Relaxed surfaces of HfNa2O3 (C2/m)

Miller indices refer to the conventional cell with roughly a = 5.6 Å, b = 9.7 Å, c = 5.7 Å, beta = 108.8°. A slab's termination, or an adsorbate's site, needn't be the most stable one. Unless it was free, the lattice is the bulk crystal's, which may come from another functional.

A (10-1) slab (10 Hf, 20 Na and 30 O atoms), relaxed in r2SCAN+rVV10:
60
Lattice="6.5386 0 0 0 9.6213 0 0 0 24.6273" pbc="T T F"
Na 3.465 0 7.53
Na 6.526 0 7.493
O 5.08 1.84 7.497
O 1.242 4.811 7.482
O 5.08 7.781 7.497
Na 3.251 3.281 7.572
Na 3.251 6.341 7.572
O 5.106 4.811 7.819
O 1.494 1.831 7.933
Hf 6.445 3.193 7.872
Hf 6.445 6.429 7.872
O 1.494 7.791 7.933
O 2.959 0 9.912
O 0.035 3.068 9.852
O 0.035 6.553 9.852
Na 4.844 1.494 9.992
Hf 1.605 1.59 9.981
Na 1.617 4.811 9.982
Na 4.748 4.811 10.042
Hf 1.605 8.031 9.981
Na 4.844 8.128 9.992
O 0.232 0 10.051
O 3.103 3.025 10.221
O 3.103 6.596 10.221
O 1.607 1.769 12.09
O 1.607 7.853 12.09
Na 3.128 0 12.314
Na 6.397 0 12.314
Hf 3.128 3.189 12.314
Na 6.397 3.294 12.314
O 1.772 4.811 12.344
O 4.484 4.811 12.283
Na 6.397 6.328 12.314
Hf 3.128 6.432 12.314
O 4.649 1.769 12.538
O 4.649 7.853 12.538
O 3.153 3.025 14.407
O 3.153 6.596 14.407
O 6.024 0 14.577
Na 1.412 1.494 14.635
Hf 4.651 1.59 14.647
Na 1.508 4.811 14.585
Na 4.639 4.811 14.645
Hf 4.651 8.031 14.647
Na 1.412 8.128 14.635
O 3.297 0 14.716
O 6.221 3.068 14.775
O 6.221 6.553 14.775
O 4.762 1.831 16.694
O 4.762 7.791 16.694
Hf 6.35 3.193 16.756
O 1.15 4.811 16.808
Hf 6.35 6.429 16.756
Na 2.791 0 17.098
Na 6.269 0 17.134
O 1.176 1.84 17.131
Na 3.005 3.281 17.055
O 5.015 4.811 17.146
Na 3.005 6.341 17.055
O 1.176 7.781 17.131

A (131) slab (10 Hf, 20 Na and 30 O atoms), relaxed in r2SCAN+rVV10:
60
Lattice="7.2934 0 0 -3.1016 8.6789 0 0 0 24.5495" pbc="T T F"
O 4.23 1.231 7.466
Na 6.302 2.288 7.504
Na 3.528 3.651 7.477
O -1.46 4.566 7.515
O 2.276 6.071 7.462
Na 1.969 0.78 7.564
Na 4.755 6.574 7.595
O -0.119 7.221 7.816
Hf 1.774 8.099 7.848
O 1.217 3.259 7.904
Hf 0.38 5.191 7.854
O 3.806 8.648 7.919
O 0.441 5.015 9.83
O 1.934 8.164 9.838
O 1.71 0.976 9.922
Na 5.436 4.424 9.9
Na 2.623 5.885 9.943
Hf 7.105 0.139 9.977
Na 4.155 1.611 9.964
O -0.722 2.163 10.022
Hf 1.199 2.993 9.951
Na -0.357 7.405 10.103
O 3.186 3.636 10.175
O 4.711 6.855 10.191
O 1.289 3.159 12.063
O 3.928 8.632 12.072
O 5.203 4.638 12.223
Na 1.674 8.094 12.232
Na 1.886 0.887 12.275
Na 6.291 2.359 12.318
Hf 3.296 3.781 12.277
Na 0.336 5.226 12.275
O 2.762 5.815 12.326
Hf 4.668 6.672 12.272
O 4.037 1.821 12.478
O -0.618 7.294 12.486
Na 1.028 3.047 14.447
O 3.253 3.598 14.359
O 4.779 6.816 14.375
O 1.394 8.29 14.528
Na 6.911 0.163 14.586
O 2.063 0.798 14.627
Hf 3.962 1.635 14.573
Na 5.341 4.567 14.607
Na 2.528 6.028 14.65
Hf -0.528 7.46 14.599
O 6.031 2.289 14.711
O 0.23 5.438 14.719
O 4.159 1.805 16.63
O -0.546 7.194 16.646
Hf 6.19 2.354 16.702
O 0.79 3.232 16.733
Hf 0.291 5.262 16.696
Na 1.804 0.994 16.986
Na 3.21 3.879 16.955
O 2.131 5.886 17.034
Na 1.662 8.165 17.045
O 6.836 0.543 17.083
O 5.688 4.382 17.088
Na 4.437 6.802 17.072

A (001) slab (8 Hf, 16 Na and 24 O atoms), relaxed in r2SCAN+rVV10:
48
Lattice="5.5678 0 0 0 9.6213 0 0 0 25.8184" pbc="T T F"
Na 3.752 3.303 7.804
Na 1.258 8.507 7.849
Na 0.734 4.901 7.853
O 0.077 3.109 9.031
O 2.574 4.776 9.024
O 0.231 6.681 8.976
O 5.431 0.011 9.088
O 2.911 1.804 9.09
O 2.926 7.844 9.094
Hf 4.678 8.024 10.127
Hf 4.669 1.58 10.152
Hf 1.878 3.18 10.242
Hf 1.934 6.439 10.23
Na 1.913 0.035 10.257
Na 4.656 4.832 10.274
O 0.833 1.791 11.34
O 3.679 6.578 11.341
O 0.871 7.825 11.338
O 3.957 9.62 11.342
O 3.628 3.039 11.356
O 1.164 4.82 11.364
Na 2.896 1.518 12.925
Na 0.003 3.293 12.893
Na 2.824 4.816 12.944
Na 0.028 6.344 12.903
Na 2.871 8.088 12.916
Na 0.075 9.616 12.875
O 4.839 1.772 14.462
O 2.066 3.02 14.478
O 4.51 4.812 14.476
O 2.028 6.607 14.48
O 4.788 7.854 14.477
O 1.736 9.612 14.455
Na 3.811 9.6 15.544
Hf 1.021 1.631 15.576
Na 0.986 4.776 15.561
Hf 0.965 7.993 15.589
Hf 3.797 3.231 15.667
Hf 3.789 6.408 15.692
O 5.556 3.007 16.728
O 3.036 4.8 16.73
O 5.541 6.588 16.724
O 0.325 0.035 16.794
O 2.822 1.701 16.788
O 2.668 7.751 16.842
Na 4.715 1.508 18.014
Na 1.641 5.925 17.97
Na 2.165 9.531 17.965

A (021) slab (12 Hf, 24 Na and 36 O atoms), relaxed in r2SCAN+rVV10:
72
Lattice="7.2934 0 0 1.3582 11.0525 0 0 0 25.7841" pbc="T T F"
Na 0.135 0.167 7.442
O 2.172 0.891 8.116
Na 5.137 7.141 8.096
Na 4.37 1.626 8.187
O 2.942 6.415 8.166
O 6.745 2.113 8.325
O 7.409 7.766 8.346
Hf 1.299 2.582 8.929
Hf 1.972 8.033 8.861
O 3.287 3.42 8.988
O 3.991 8.97 8.963
Na 5.815 3.925 9.346
Na 6.461 9.428 9.415
O 1.569 10.049 9.476
O 0.885 4.461 9.653
Hf 2.835 5.218 9.793
Hf 3.531 10.733 9.796
O 4.146 0.229 10.301
O 4.827 5.716 10.32
Na 6.394 1.01 10.443
Na 7.078 6.487 10.388
O 1.358 1.605 10.62
O 2.017 7.139 10.606
Na 3.53 2.37 11.113
Na 4.219 7.871 11.07
O 5.682 3.138 11.674
O 6.344 8.689 11.665
Na 0.634 3.764 11.845
O 2.921 4.524 11.845
Na 1.299 9.258 11.771
O 3.588 10.048 11.808
Hf 4.892 5.01 12.304
Hf 5.573 10.533 12.305
O 6.145 0.273 12.604
O 6.826 5.804 12.615
Na 1.283 0.797 12.892
Na 1.962 6.323 12.892
O 3.714 1.32 13.18
O 4.391 6.842 13.169
Hf 5.644 2.113 13.479
Hf 6.325 7.636 13.48
O 1.003 8.122 13.939
Na 3.29 8.882 13.939
O 0.336 2.598 13.976
Na 2.625 3.388 14.013
O 4.873 3.957 14.119
O 5.535 9.508 14.11
Na 6.998 4.774 14.715
Na 7.687 10.276 14.671
O 1.907 5.507 15.178
O 2.566 11.04 15.164
Na 3.464 0.584 15.341
Na 4.139 6.159 15.397
O 5.713 1.364 15.483
O 6.39 6.929 15.464
Hf 0.392 1.913 15.988
Hf 1.089 7.427 15.991
O 3.039 8.185 16.131
O 2.354 2.596 16.308
Na 4.756 3.218 16.369
Na 5.402 8.72 16.439
O 7.226 3.676 16.822
O 7.93 9.226 16.796
Hf 1.952 4.612 16.923
Hf 2.624 10.063 16.856
O 3.808 4.88 17.438
O 4.472 10.533 17.459
O 0.982 6.231 17.618
Na 6.847 11.02 17.597
O 0.393 0.703 17.668
Na 6.08 5.505 17.688
Na 2.43 1.427 18.342
